Relaxed structures from a DFT study of Co(CH2CHCH) adsorbed on Al/Co-terminated CoAl(110)

They can include metastable forms and reference structures, such as a clean host or a free molecule. Learned potentials proposed many of the starting structures, and made any amorphous part.

A slab (Al32C3Co33H4, net moment 1.3 μB), relaxed in rev-vdW-DF2 with the first 32 atoms held:
72
Lattice="9.8332 0 0 -3.2777 9.2708 0 0 0 22.5" pbc="T T F"
Al 0 0 6
Co 2.458 0 6
Al 4.917 0 6
Co 7.375 0 6
Co -0.819 2.318 6
Al 1.639 2.318 6
Co 4.097 2.318 6
Al 6.555 2.318 6
Al -1.639 4.635 6
Co 0.819 4.635 6
Al 3.278 4.635 6
Co 5.736 4.635 6
Co -2.458 6.953 6
Al 0 6.953 6
Co 2.458 6.953 6
Al 4.917 6.953 6
Co 0.819 1.159 8.007
Al 3.278 1.159 8.007
Co 5.736 1.159 8.007
Al 8.194 1.159 8.007
Al 0 3.477 8.007
Co 2.458 3.477 8.007
Al 4.917 3.477 8.007
Co 7.375 3.477 8.007
Co -0.819 5.794 8.007
Al 1.639 5.794 8.007
Co 4.097 5.794 8.007
Al 6.555 5.794 8.007
Al -1.639 8.112 8.007
Co 0.819 8.112 8.007
Al 3.278 8.112 8.007
Co 5.736 8.112 8.007
Al 4.915 0.005 10.007
Co 7.37 0.009 9.982
Co -0.822 2.328 9.995
Al 1.634 2.323 10.026
Co 4.111 2.308 10.011
Al 6.556 2.324 10.034
Al -1.641 4.649 10.002
Co 0.811 4.644 9.987
Al 3.277 4.625 9.993
Co 5.736 4.633 10.003
Co 2.433 6.942 9.973
Al 4.937 6.947 10.031
Co -2.46 6.966 10.011
Co -0.806 9.265 10.03
Al 6.55 9.27 10.036
Al -0.009 6.961 10.05
Co 2.471 3.52 11.935
Co 7.378 3.554 11.934
Co 4.066 5.712 11.933
Al 3.288 7.955 11.918
Co 5.673 1.06 12.05
Co 0.811 1.159 11.955
Co -0.863 5.787 11.952
Co 5.696 8.187 12.042
Al 3.214 1.241 12.132
Al 8.204 1.266 12.09
Al 4.93 3.44 12.149
Al 0.021 3.493 12.131
Al 1.593 5.79 12.104
Co 0.85 8.21 12.066
Al 6.509 5.845 12.152
Al -1.652 8.119 12.154
C 2.001 9.155 13.505
H 1.191 8.216 13.635
Co 4.086 9.088 13.709
H 6.597 2.026 14.749
C 5.73 0.024 14.867
C 6.649 1.037 15.209
H 2.221 8.499 15.588
H 7.136 0.988 16.187

A slab (Al32C3Co33H4, net moment 2.8 μB), relaxed in rev-vdW-DF2 with the first 32 atoms held:
72
Lattice="9.8332 0 0 -3.2777 9.2708 0 0 0 22.5" pbc="T T F"
Al 0 0 6
Co 2.458 0 6
Al 4.917 0 6
Co 7.375 0 6
Co -0.819 2.318 6
Al 1.639 2.318 6
Co 4.097 2.318 6
Al 6.555 2.318 6
Al -1.639 4.635 6
Co 0.819 4.635 6
Al 3.278 4.635 6
Co 5.736 4.635 6
Co -2.458 6.953 6
Al 0 6.953 6
Co 2.458 6.953 6
Al 4.917 6.953 6
Co 0.819 1.159 8.007
Al 3.278 1.159 8.007
Co 5.736 1.159 8.007
Al 8.194 1.159 8.007
Al 0 3.477 8.007
Co 2.458 3.477 8.007
Al 4.917 3.477 8.007
Co 7.375 3.477 8.007
Co -0.819 5.794 8.007
Al 1.639 5.794 8.007
Co 4.097 5.794 8.007
Al 6.555 5.794 8.007
Al -1.639 8.112 8.007
Co 0.819 8.112 8.007
Al 3.278 8.112 8.007
Co 5.736 8.112 8.007
Co 2.473 0.007 9.989
Al 4.917 0.001 10.03
Al 9.823 0.013 10.012
Al 1.631 2.321 9.998
Co 4.093 2.312 10.001
Al 6.532 2.288 9.972
Co 8.99 2.335 10.015
Al 3.293 4.628 10.01
Co 5.761 4.62 10.011
Co 0.802 4.654 10.025
Co -2.44 6.939 10.027
Al 0.008 6.973 10.022
Co 2.452 6.958 9.999
Al 4.919 6.951 9.995
Co 4.091 9.267 9.999
Al -1.632 4.644 10.071
Co 0.824 1.199 11.926
Co 5.737 1.171 11.946
Co 2.446 3.443 11.923
Co 4.118 5.826 11.913
Co 5.702 8.094 11.926
Co 7.29 3.351 11.962
Co 0.764 8.102 12.047
Al -1.719 8.212 12.043
Al 0.004 3.461 12.141
Al 1.745 5.743 12.065
Al 6.525 5.798 12.133
Al 3.252 8.118 12.137
Al 8.217 1.123 12.162
Al 3.279 1.15 12.161
Al 4.872 3.498 12.154
Co -0.696 5.968 12.167
C 0.549 6.884 13.526
Co 8.131 4.589 13.612
H 1.415 6.366 14.026
C -0.645 6.583 14.302
H -1.398 7.372 14.435
C -0.78 5.434 15.161
H 0.124 4.855 15.388
H -1.512 5.496 15.977

A slab (Al32C3Co33H4, net moment 3.3 μB), relaxed in rev-vdW-DF2 with the first 32 atoms held:
72
Lattice="9.8332 0 0 -3.2777 9.2708 0 0 0 22.5" pbc="T T F"
Al 0 0 6
Co 2.458 0 6
Al 4.917 0 6
Co 7.375 0 6
Co -0.819 2.318 6
Al 1.639 2.318 6
Co 4.097 2.318 6
Al 6.555 2.318 6
Al -1.639 4.635 6
Co 0.819 4.635 6
Al 3.278 4.635 6
Co 5.736 4.635 6
Co -2.458 6.953 6
Al 0 6.953 6
Co 2.458 6.953 6
Al 4.917 6.953 6
Co 0.819 1.159 8.007
Al 3.278 1.159 8.007
Co 5.736 1.159 8.007
Al 8.194 1.159 8.007
Al 0 3.477 8.007
Co 2.458 3.477 8.007
Al 4.917 3.477 8.007
Co 7.375 3.477 8.007
Co -0.819 5.794 8.007
Al 1.639 5.794 8.007
Co 4.097 5.794 8.007
Al 6.555 5.794 8.007
Al -1.639 8.112 8.007
Co 0.819 8.112 8.007
Al 3.278 8.112 8.007
Co 5.736 8.112 8.007
Co 2.448 -0.001 10.018
Al 4.919 0.001 10.009
Co -0.791 2.303 10.028
Al 1.634 2.323 10.028
Co 4.096 2.331 9.999
Al 6.563 2.319 10.029
Al -1.635 4.629 10.008
Co 0.826 4.633 10.015
Co 5.74 4.631 9.996
Al 3.288 4.657 9.975
Al 4.913 6.942 10.014
Al -0.003 6.957 10.045
Co 2.436 6.964 10.014
Co 7.373 6.95 10
Co 4.095 9.269 9.992
Al 6.546 9.255 9.995
Co 7.399 3.498 11.948
Co -0.857 5.76 11.942
Co 4.074 5.757 11.934
Co 5.72 8.106 11.918
Co 0.771 1.065 12.013
Co 5.76 1.128 11.954
Al 3.32 1.209 11.999
Co 2.506 3.563 11.958
Co 0.868 8.174 12.03
Al 8.162 1.174 12.108
Al 4.958 3.472 12.148
Al 1.606 5.811 12.138
Al 6.525 5.791 12.143
Al -1.638 8.068 12.129
Al 3.322 8.073 12.095
Al 0.023 3.472 12.197
Co 1.884 2.264 13.705
C 3.898 0.049 13.766
C 1.312 0.341 13.791
H 0.761 8.178 13.844
H 4.762 0.481 14.297
C 2.604 0.457 14.408
H 0.479 0.188 14.492
H 2.633 0.477 15.511

A slab (Al32C3Co33H4, net moment 3.3 μB), relaxed in rev-vdW-DF2 with the first 32 atoms held:
72
Lattice="9.8332 0 0 -3.2777 9.2708 0 0 0 22.5" pbc="T T F"
Al 0 0 6
Co 2.458 0 6
Al 4.917 0 6
Co 7.375 0 6
Co -0.819 2.318 6
Al 1.639 2.318 6
Co 4.097 2.318 6
Al 6.555 2.318 6
Al -1.639 4.635 6
Co 0.819 4.635 6
Al 3.278 4.635 6
Co 5.736 4.635 6
Co -2.458 6.953 6
Al 0 6.953 6
Co 2.458 6.953 6
Al 4.917 6.953 6
Co 0.819 1.159 8.007
Al 3.278 1.159 8.007
Co 5.736 1.159 8.007
Al 8.194 1.159 8.007
Al 0 3.477 8.007
Co 2.458 3.477 8.007
Al 4.917 3.477 8.007
Co 7.375 3.477 8.007
Co -0.819 5.794 8.007
Al 1.639 5.794 8.007
Co 4.097 5.794 8.007
Al 6.555 5.794 8.007
Al -1.639 8.112 8.007
Co 0.819 8.112 8.007
Al 3.278 8.112 8.007
Co 5.736 8.112 8.007
Al 4.914 0.004 10.045
Co 7.352 0.011 10.014
Al 1.629 2.301 9.995
Co 4.086 2.317 10.018
Al 6.557 2.319 10.009
Co 9.011 2.316 9.992
Al -1.632 4.637 10.029
Co 0.847 4.621 10.028
Al 3.273 4.64 10.028
Co 5.735 4.648 9.999
Co -2.455 6.949 9.996
Al 0.003 6.946 10.008
Co 2.464 6.951 10.015
Al 4.926 6.974 9.975
Co -0.822 9.268 10
Al 6.551 9.26 10.014
Co 0.802 1.153 11.917
Co -0.796 5.815 11.948
Co 0.781 8.077 11.941
Co 5.712 8.075 11.934
Co 5.784 1.221 12.031
Co 2.409 3.383 12.012
Co 7.398 3.446 11.954
Al 4.958 3.526 12.002
Co 4.144 5.88 11.959
Al 3.277 1.115 12.13
Al 8.237 1.12 12.095
Al -0.034 3.492 12.108
Al 6.596 5.79 12.148
Al -1.67 8.109 12.143
Al 3.244 8.129 12.138
Al 1.661 5.79 12.196
Co 3.519 4.582 13.707
H 5.664 1.222 13.847
C 5.527 2.364 13.77
C 2.943 2.66 13.793
H 6.392 2.793 14.301
C 4.233 2.775 14.411
H 2.106 2.509 14.49
H 4.261 2.795 15.514

A slab (Al32C3Co33H4, net moment 1.7 μB), relaxed in rev-vdW-DF2 with the first 32 atoms held:
72
Lattice="9.8332 0 0 -3.2777 9.2708 0 0 0 22.5" pbc="T T F"
Al 0 0 6
Co 2.458 0 6
Al 4.917 0 6
Co 7.375 0 6
Co -0.819 2.318 6
Al 1.639 2.318 6
Co 4.097 2.318 6
Al 6.555 2.318 6
Al -1.639 4.635 6
Co 0.819 4.635 6
Al 3.278 4.635 6
Co 5.736 4.635 6
Co -2.458 6.953 6
Al 0 6.953 6
Co 2.458 6.953 6
Al 4.917 6.953 6
Co 0.819 1.159 8.007
Al 3.278 1.159 8.007
Co 5.736 1.159 8.007
Al 8.194 1.159 8.007
Al 0 3.477 8.007
Co 2.458 3.477 8.007
Al 4.917 3.477 8.007
Co 7.375 3.477 8.007
Co -0.819 5.794 8.007
Al 1.639 5.794 8.007
Co 4.097 5.794 8.007
Al 6.555 5.794 8.007
Al -1.639 8.112 8.007
Co 0.819 8.112 8.007
Al 3.278 8.112 8.007
Co 5.736 8.112 8.007
Co 7.371 0.003 9.995
Al 1.635 2.306 10.022
Co 4.079 2.336 10.022
Al 6.551 2.321 10.006
Co 9.013 2.308 9.989
Co 0.838 4.625 10.025
Co 5.724 4.65 10.014
Al 8.19 4.634 10.017
Co -2.457 6.95 9.998
Al 0.004 6.949 10.007
Co 2.474 6.947 10.006
Al 4.935 6.981 9.953
Co -0.825 9.267 9.997
Al 1.636 9.267 10.018
Al 6.553 9.266 10.027
Al 3.274 4.629 10.069
Co 0.813 1.147 11.945
Co 5.737 1.175 11.926
Co 7.371 3.45 11.933
Co -0.798 5.797 11.928
Co 4.181 5.935 11.939
Co 0.798 8.091 11.938
Co 5.704 8.069 11.931
Al 3.296 1.11 12.111
Al 8.191 1.132 12.136
Co 2.376 3.356 12.126
Al -0.05 3.473 12.087
Al 4.929 3.487 12.138
Al 1.665 5.819 12.142
Al -1.665 8.095 12.139
Al 6.594 5.763 12.185
Al 3.237 8.152 12.166
Co 3.564 4.776 13.715
C 1.907 3.722 13.973
H 0.924 4.154 14.245
H 4.478 2.474 14.513
C 4.098 3.323 15.094
C 2.72 3.624 15.149
H 4.722 3.584 15.954
H 2.319 4.083 16.063
